Relaxed structures from a DFT study of an O vacancy in amorphous In2O3

They can include metastable forms and reference structures, such as a clean host or a free molecule. Learned potentials proposed many of the starting structures, and made any amorphous part.

A periodic cell (In72O107), relaxed in r2SCAN:
179
Lattice="13.4625 0 0 0 13.4625 0 0 0 13.4625" pbc="T T T"
In 5.163 3.27 0.048
O 4.008 8.358 0.037
O 7.289 7.016 0.196
In 0.613 2.92 0.256
O 11.748 6.888 0.258
O 12.454 9.531 0.278
In 7.113 0.173 0.381
O 2.994 11.235 0.476
In 4.874 10.359 0.644
O 9.504 4.662 0.657
O 1.074 7.189 0.725
In 8.317 10.764 0.731
O 5.37 1.235 0.81
O 12.467 4.237 0.819
In 5.342 6.66 0.82
In 12.285 0.1 0.889
O 10.782 1.645 1.062
O 0.21 11.922 1.143
In 10.76 8.42 1.203
O 8.072 1.817 1.456
O 2.473 3.37 1.467
O 2.911 0.349 1.561
O 6.226 4.271 1.551
O 3.441 6.258 1.649
O 5.83 12.013 1.623
In 8.14 5.857 1.695
O 8.423 12.554 1.794
In 12.922 6.089 1.851
In 2.652 8.237 1.854
O 0.021 1.796 1.96
In 2.048 11.931 2.259
In 12.928 10.133 2.358
O 9.67 7.149 2.508
O 4.561 9.259 2.514
In 9.567 0.616 2.623
In 11.732 2.913 2.552
In 4.746 0.153 2.664
O 6.315 6.692 2.731
O 1.567 9.868 2.67
O 7.818 9.891 2.687
O 10.729 10.007 2.68
In 1.954 1.795 2.88
O 12.704 8.007 2.899
O 11.468 13.118 2.945
In 7.147 3.01 2.963
In 2.879 4.785 2.974
O 0.968 5.685 3.232
O 11.885 4.835 3.519
In 6.347 8.599 3.512
In 7.139 11.718 3.514
O 9.981 2.341 3.708
O 8.177 4.885 3.671
O 3.641 11.884 3.699
O 1.329 13.392 3.665
O 6.35 0.111 3.935
O 2.725 7.925 4.148
In 9.645 8.591 4.077
O 3.681 1.349 4.241
O 12.905 11.208 4.323
In 10.774 11.528 4.33
O 1.917 3.38 4.358
In 10.073 5.377 4.407
In 0.627 7.651 4.393
In 3.678 9.879 4.413
O 4.321 4.84 4.497
O 8.884 12.476 4.532
In 12.97 0.083 4.567
O 12.63 2.211 4.582
In 6.403 5.664 4.72
In 0.135 4.366 4.839
O 7.846 7.911 4.885
O 5.812 10.282 4.997
In 2.84 13.086 5.223
O 10.657 7.106 5.329
In 6.671 1.623 5.38
O 5.362 7.396 5.404
O 10.286 9.929 5.577
In 10.802 2.029 5.709
In 3.45 6.489 5.686
O 1.171 6.17 5.792
In 3.351 2.991 5.856
O 11.281 13.223 5.872
O 2.401 10.329 6.015
O 10.298 4.106 6.106
O 13.263 8.683 6.121
In 0.298 10.762 6.222
O 8.679 1.7 6.278
O 0.962 12.805 6.251
O 6.924 4.45 6.451
In 6.788 8.697 6.514
In 8.763 12.981 6.57
O 5.124 2.225 6.733
O 13.12 4.063 6.78
In 11.188 8.495 6.804
O 6.7 13.339 6.815
O 3.959 12.755 6.981
O 2.025 1.878 7.11
O 3.787 4.791 7.139
In 5.773 11.451 7.204
O 7.683 10.535 7.292
In 8.629 3.681 7.391
O 2.947 7.507 7.44
In 0.703 7.216 7.601
In 11.534 4.989 7.693
O 11.563 1.771 7.758
O 5.002 9.581 7.795
In 2.921 9.61 7.924
In 5.529 3.945 8.041
O 12.681 11.126 8.036
In 2.022 13.332 8.047
In 0.218 2.535 8.105
O 12.105 6.968 8.115
In 11.725 13.084 8.126
O 6.997 7.547 8.189
O 9.734 12.393 8.236
In 5.248 0.62 8.27
O 9.628 5.259 8.465
O 10.112 8.737 8.579
O 1.178 8.857 8.818
O 0.178 0.378 8.917
O 1.17 5.606 8.871
In 3.159 5.953 8.898
In 9.065 10.494 8.97
O 8.875 2.46 9.101
O 2.228 11.381 9.057
O 5.663 12.194 9.334
O 5.754 2.22 9.434
O 12.278 3.872 9.375
O 6.96 4.696 9.437
In 8.231 6.431 9.417
O 3.442 0.597 9.47
In 5.795 8.595 9.582
In 0.239 10.378 9.804
In 10.795 2.512 9.87
O 4.136 4.359 9.864
O 1.211 2.759 10.018
In 11.212 7.54 10
O 4.26 7.196 10.151
In 3.25 2.512 10.344
O 7.524 9.727 10.339
O 11.308 0.569 10.437
In 3.718 12.053 10.42
In 7.445 2.696 10.555
In 0.379 4.771 10.558
O 10.001 11.229 10.728
O 4.502 9.979 10.763
O 6.764 7.127 10.903
O 12.281 9.053 10.942
In 0.041 0.377 10.975
In 5.62 5.392 11.06
O 9.497 7.032 11.068
O 12.381 6.172 11.252
In 6.473 11.258 11.297
O 13.111 11.74 11.33
In 3.176 8.471 11.509
O 1.775 6.879 11.552
In 9.736 13.125 11.596
O 10.408 3.479 11.732
O 1.413 9.595 11.739
O 2.142 12.962 11.73
O 8.394 1.336 12.021
O 6.631 3.764 12.089
In 8.015 8.273 12.13
O 4.983 12.479 12.13
In 11.355 10.585 12.197
O 3.734 2.245 12.314
O 1.288 4.27 12.364
In -0.001 7.907 12.419
O 7.933 12.218 12.521
In 11.052 5.204 12.703
O 13.382 1.167 12.819
O 4.47 5.308 12.839
In 1.208 11.351 12.791
In 3.64 0.306 13.076
O 6.669 9.886 13.089
In 2.416 5.759 13.208
O 9.555 9.385 13.21
O 10.898 12.404 13.214
In 9.312 2.716 13.392

A periodic cell (In72O107), relaxed in HSE06:
179
Lattice="13.4625 0 0 0 13.4625 0 0 0 13.4625" pbc="T T T"
O 3.873 8.473 0.034
O 7.268 6.948 0.24
In 7.156 0.239 0.346
In 0.61 2.928 0.261
O 11.749 6.917 0.315
O 12.441 9.558 0.276
O 3.062 11.41 0.412
O 9.499 4.696 0.654
In 4.85 10.314 0.673
In 8.232 10.798 0.686
O 5.376 1.186 0.754
O 1.067 7.174 0.751
In 12.298 0.106 0.887
O 12.489 4.261 0.877
In 5.426 6.272 0.952
O 10.802 1.66 1.095
O 0.231 11.929 1.116
In 10.753 8.508 1.163
O 8.078 1.883 1.457
O 2.442 3.381 1.476
O 2.934 0.389 1.569
O 5.936 4.197 1.562
O 3.458 6.25 1.645
O 5.824 11.99 1.602
In 8.304 5.984 1.757
In 2.684 8.223 1.839
O 8.425 12.604 1.754
In 12.928 6.126 1.902
O 0.031 1.8 1.963
In 2.063 11.962 2.227
In 12.974 10.12 2.371
O 9.76 7.243 2.51
O 4.591 9.235 2.539
In 4.759 0.139 2.636
In 9.582 0.626 2.615
In 11.771 2.893 2.611
O 1.622 9.895 2.575
O 7.759 9.937 2.607
O 10.782 10.001 2.712
O 6.412 6.648 2.795
In 1.966 1.801 2.879
In 7.078 3.038 2.92
O 11.477 13.117 2.939
In 2.859 4.785 2.976
O 12.779 8.026 2.962
O 0.965 5.676 3.271
In 6.384 8.598 3.498
In 7.156 11.743 3.47
O 11.889 4.816 3.569
O 8.231 4.889 3.65
O 1.335 13.395 3.642
O 10.025 2.296 3.741
O 3.639 11.884 3.677
O 6.383 0.144 3.874
In 9.755 8.578 4.126
O 3.678 1.339 4.229
O 2.748 7.935 4.156
O 12.941 11.205 4.312
In 10.807 11.531 4.33
O 1.923 3.376 4.368
In 0.677 7.638 4.442
In 3.695 9.89 4.399
O 4.304 4.87 4.485
In 10.095 5.303 4.496
O 8.894 12.42 4.54
In 12.993 0.082 4.551
O 12.647 2.198 4.615
In 6.395 5.592 4.733
In 0.154 4.364 4.879
O 7.898 8.064 4.867
O 5.789 10.27 5.012
In 2.848 13.084 5.194
In 6.685 1.62 5.364
O 10.645 7.058 5.392
O 5.438 7.341 5.424
O 10.399 9.92 5.587
In 10.803 1.971 5.731
In 3.491 6.504 5.697
O 1.204 6.164 5.827
In 3.333 2.975 5.867
O 11.326 13.207 5.851
O 2.4 10.295 5.998
O 10.301 4.039 6.154
O 13.289 8.667 6.153
In 0.315 10.758 6.209
O 0.985 12.802 6.223
O 8.668 1.653 6.304
O 6.946 4.401 6.455
In 6.805 8.718 6.509
In 8.703 12.902 6.573
O 5.111 2.214 6.686
O 13.097 4.099 6.807
In 11.228 8.484 6.837
O 6.663 13.314 6.753
O 3.933 12.762 6.953
O 1.984 1.908 7.122
O 3.823 4.776 7.135
In 5.743 11.437 7.181
O 7.687 10.579 7.284
In 8.634 3.64 7.418
O 2.965 7.486 7.454
In 0.718 7.204 7.635
In 11.5 5.008 7.719
O 11.578 1.742 7.762
O 4.997 9.57 7.779
In 2.923 9.6 7.907
In 5.54 3.9 8.037
O 12.723 11.133 8.021
In 2.001 13.349 8.022
In 0.175 2.536 8.1
In 11.74 13.064 8.079
In 5.232 0.612 8.225
O 12.114 6.964 8.162
O 7.019 7.602 8.199
O 9.76 12.373 8.2
O 9.575 5.301 8.411
O 10.17 8.797 8.588
O 1.198 8.86 8.819
O 0.168 0.366 8.923
O 1.19 5.617 8.916
In 3.18 5.906 8.882
In 9.055 10.499 8.979
O 2.227 11.39 9.011
O 8.918 2.533 9.173
O 5.908 2.182 9.308
O 5.628 12.193 9.262
O 3.435 0.645 9.422
O 12.233 3.899 9.38
In 8.192 6.432 9.42
O 6.912 4.721 9.454
In 5.77 8.585 9.58
In 0.254 10.379 9.795
In 10.817 2.52 9.937
O 4.108 4.272 9.855
O 1.116 2.767 10.026
In 11.189 7.567 10.029
O 4.239 7.155 10.157
O 7.488 9.75 10.319
In 3.708 12.068 10.347
In 3.122 2.493 10.366
O 11.297 0.592 10.483
In 7.436 2.701 10.573
In 0.333 4.791 10.564
O 4.464 9.964 10.7
O 9.98 11.252 10.737
O 6.721 7.123 10.919
In 0.012 0.364 10.978
In 5.565 5.386 11.05
O 9.437 7.103 11.022
O 12.28 9.059 10.958
O 12.351 6.186 11.288
In 6.44 11.253 11.278
O 13.105 11.734 11.31
In 3.157 8.489 11.505
O 1.742 6.925 11.579
In 9.732 13.133 11.61
O 1.395 9.621 11.735
O 2.118 12.951 11.669
O 10.488 3.485 11.805
O 4.984 12.535 11.986
O 8.421 1.367 12.056
O 6.517 3.717 12.07
In 7.95 8.249 12.16
In 11.365 10.617 12.171
O 3.616 2.146 12.312
O 1.247 4.299 12.37
In 13.459 7.931 12.445
O 7.898 12.245 12.498
O 13.39 1.173 12.821
In 11.13 5.192 12.79
O 4.406 5.269 12.812
In 1.22 11.368 12.769
O 6.623 9.885 13.048
In 3.619 0.185 13.073
In 2.393 5.792 13.198
O 9.491 9.403 13.212
O 10.918 12.425 13.198
In 9.364 2.735 13.424
In 5.029 3.177 13.446
